Relaxed structures: Fm-3m Ir(110) on Cmcm SrSn(010)

9 cells of Ir(110) on 4 of SrSn(010), with [3-3-2] along [001]; the film is strained by +1.2% and −3.5% in the plane and +1.2% along its normal. The learned potential PET-MAD placed the film on the substrate, for up to three pairs of terminations. DFT then relaxed up to 6 Å on each side of the interface, with the rest of the substrate held and the rest of the film rigid, and the same atoms of each slab alone.

The interface (Ir81Sn16Sr16), relaxed in r2SCAN+rVV10:
113
Lattice="-8.9991 0 0 -4.4996 -10.1416 0 0 0 35.84" pbc="T T F"
Sr -7.873 -7.602 6.865
Sr -3.373 -7.602 6.865
Sr -7.873 -2.531 6.865
Sr -3.373 -2.531 6.865
Sn -10.124 -10.14 7.376
Sn -5.625 -10.14 7.376
Sn -10.124 -5.069 7.376
Sn -5.625 -5.069 7.376
Sn -12.373 -10.14 9.332
Sn -7.873 -10.14 9.332
Sn -7.873 -5.07 9.332
Sn -3.374 -5.07 9.332
Sr -10.125 -7.605 10.041
Sr -5.625 -7.605 10.041
Sr -5.625 -2.534 10.041
Sr -1.126 -2.534 10.041
Sr -12.332 -10.124 12.762
Sr -7.875 -5.068 12.782
Sr -3.374 -5.068 12.796
Sr -3.417 -0.012 12.76
Sn -10.042 -7.638 13.364
Sn -5.708 -2.498 13.365
Sn -5.461 -7.498 13.655
Sn -1.29 -2.638 13.666
Sn -7.778 -7.63 15.41
Sn -7.969 -2.501 15.419
Sr -5.627 -10.133 15.694
Sr -10.119 -10.14 16.018
Sr -10.084 -5.569 15.984
Sr -5.661 -4.571 15.982
Sn -3.87 -7.386 16.588
Sn -2.869 -2.752 16.585
Ir -8.327 -7.399 18.057
Ir -3.369 -5.068 18.113
Ir -7.408 -2.738 18.059
Ir -4.316 -9.545 18.218
Ir -10.889 -8.376 18.217
Ir -5.86 -6.316 18.226
Ir -9.875 -3.82 18.225
Ir -4.845 -1.762 18.217
Ir -2.418 -0.597 18.219
Ir -10.314 -6.147 19.444
Ir -7.868 -5.069 19.385
Ir -5.421 -3.99 19.447
Ir -8.879 -9.581 19.455
Ir -6.379 -8.507 19.532
Ir -9.355 -1.632 19.535
Ir -6.855 -0.557 19.457
Ir -3.872 -7.31 19.588
Ir -2.864 -2.829 19.589
Ir -8.369 -7.309 20.814
Ir -7.365 -2.83 20.816
Ir -4.363 -9.569 20.919
Ir -10.856 -8.438 20.882
Ir -5.88 -6.203 20.899
Ir -3.368 -5.07 20.852
Ir -9.855 -3.936 20.899
Ir -4.878 -1.7 20.882
Ir -2.373 -0.569 20.92
Ir -8.87 -9.572 22.249
Ir -6.864 -0.565 22.249
Ir -6.38 -8.447 22.258
Ir -3.868 -7.313 22.278
Ir -10.36 -6.191 22.252
Ir -7.867 -5.069 22.255
Ir -5.374 -3.947 22.251
Ir -2.867 -2.825 22.278
Ir -9.354 -1.691 22.258
Ir -4.367 -9.576 23.627
Ir -10.867 -8.449 23.627
Ir -8.367 -7.322 23.627
Ir -5.867 -6.196 23.627
Ir -3.367 -5.069 23.627
Ir -9.867 -3.942 23.627
Ir -7.367 -2.815 23.627
Ir -4.867 -1.688 23.627
Ir -2.368 -0.561 23.627
Ir -8.867 -9.577 24.952
Ir -6.367 -8.45 24.952
Ir -3.867 -7.323 24.952
Ir -10.367 -6.196 24.952
Ir -7.867 -5.069 24.952
Ir -5.367 -3.943 24.952
Ir -2.867 -2.816 24.952
Ir -9.367 -1.689 24.952
Ir -6.867 -0.562 24.952
Ir -4.365 -9.578 26.345
Ir -10.865 -8.451 26.345
Ir -8.365 -7.324 26.345
Ir -5.865 -6.197 26.345
Ir -3.365 -5.07 26.345
Ir -9.865 -3.943 26.345
Ir -7.365 -2.816 26.345
Ir -4.865 -1.69 26.345
Ir -2.365 -0.563 26.345
Ir -8.862 -9.577 27.748
Ir -6.363 -8.45 27.748
Ir -3.863 -7.324 27.748
Ir -10.362 -6.197 27.748
Ir -7.863 -5.07 27.748
Ir -5.363 -3.943 27.748
Ir -2.863 -2.816 27.748
Ir -9.362 -1.69 27.748
Ir -6.863 -0.563 27.748
Ir -4.364 -9.579 28.981
Ir -10.863 -8.452 28.981
Ir -8.363 -7.325 28.981
Ir -5.863 -6.198 28.981
Ir -3.364 -5.072 28.981
Ir -9.863 -3.945 28.981
Ir -7.363 -2.818 28.981
Ir -4.864 -1.691 28.981
Ir -2.364 -0.564 28.981

The strained slab of Fm-3m Ir(110) alone (Ir81), relaxed in r2SCAN+rVV10:
81
Lattice="-8.9991 0 0 -4.4996 -10.1416 0 0 0 24" pbc="T T F"
Ir -4.362 -9.579 6.636
Ir -10.862 -8.451 6.637
Ir -8.363 -7.324 6.636
Ir -5.862 -6.199 6.637
Ir -3.362 -5.071 6.638
Ir -9.862 -3.945 6.637
Ir -7.363 -2.817 6.637
Ir -4.863 -1.69 6.637
Ir -2.363 -0.564 6.636
Ir -8.861 -9.577 7.875
Ir -6.362 -8.45 7.874
Ir -3.862 -7.324 7.874
Ir -10.362 -6.197 7.874
Ir -7.861 -5.07 7.874
Ir -5.363 -3.943 7.873
Ir -2.862 -2.816 7.874
Ir -9.362 -1.689 7.874
Ir -6.862 -0.563 7.874
Ir -4.365 -9.578 9.266
Ir -10.864 -8.451 9.267
Ir -8.364 -7.324 9.267
Ir -5.864 -6.197 9.267
Ir -3.365 -5.071 9.267
Ir -9.864 -3.944 9.267
Ir -7.364 -2.817 9.267
Ir -4.865 -1.69 9.267
Ir -2.365 -0.563 9.267
Ir -8.866 -9.577 10.66
Ir -6.366 -8.45 10.66
Ir -3.866 -7.323 10.66
Ir -10.366 -6.196 10.66
Ir -7.866 -5.07 10.66
Ir -5.365 -3.943 10.66
Ir -2.866 -2.816 10.66
Ir -9.366 -1.689 10.66
Ir -6.866 -0.562 10.66
Ir -4.366 -9.576 12.01
Ir -10.866 -8.449 12.01
Ir -8.366 -7.322 12.01
Ir -5.866 -6.195 12.01
Ir -3.366 -5.069 12.01
Ir -9.866 -3.942 12.01
Ir -7.366 -2.815 12.01
Ir -4.866 -1.688 12.01
Ir -2.367 -0.561 12.01
Ir -8.866 -9.577 13.335
Ir -6.366 -8.45 13.335
Ir -3.866 -7.323 13.335
Ir -10.366 -6.196 13.335
Ir -7.866 -5.069 13.335
Ir -5.366 -3.942 13.335
Ir -2.866 -2.816 13.335
Ir -9.366 -1.689 13.335
Ir -6.866 -0.562 13.335
Ir -4.364 -9.577 14.728
Ir -10.864 -8.45 14.728
Ir -8.364 -7.324 14.728
Ir -5.864 -6.197 14.728
Ir -3.364 -5.07 14.728
Ir -9.864 -3.943 14.728
Ir -7.364 -2.816 14.728
Ir -4.864 -1.689 14.728
Ir -2.365 -0.562 14.728
Ir -8.861 -9.577 16.131
Ir -6.362 -8.45 16.131
Ir -3.862 -7.324 16.131
Ir -10.361 -6.197 16.131
Ir -7.862 -5.07 16.131
Ir -5.362 -3.943 16.131
Ir -2.862 -2.816 16.131
Ir -9.361 -1.689 16.131
Ir -6.862 -0.562 16.131
Ir -4.363 -9.579 17.364
Ir -10.862 -8.452 17.364
Ir -8.362 -7.325 17.364
Ir -5.862 -6.198 17.364
Ir -3.363 -5.071 17.364
Ir -9.862 -3.945 17.364
Ir -7.362 -2.818 17.364
Ir -4.863 -1.691 17.364
Ir -2.363 -0.564 17.364
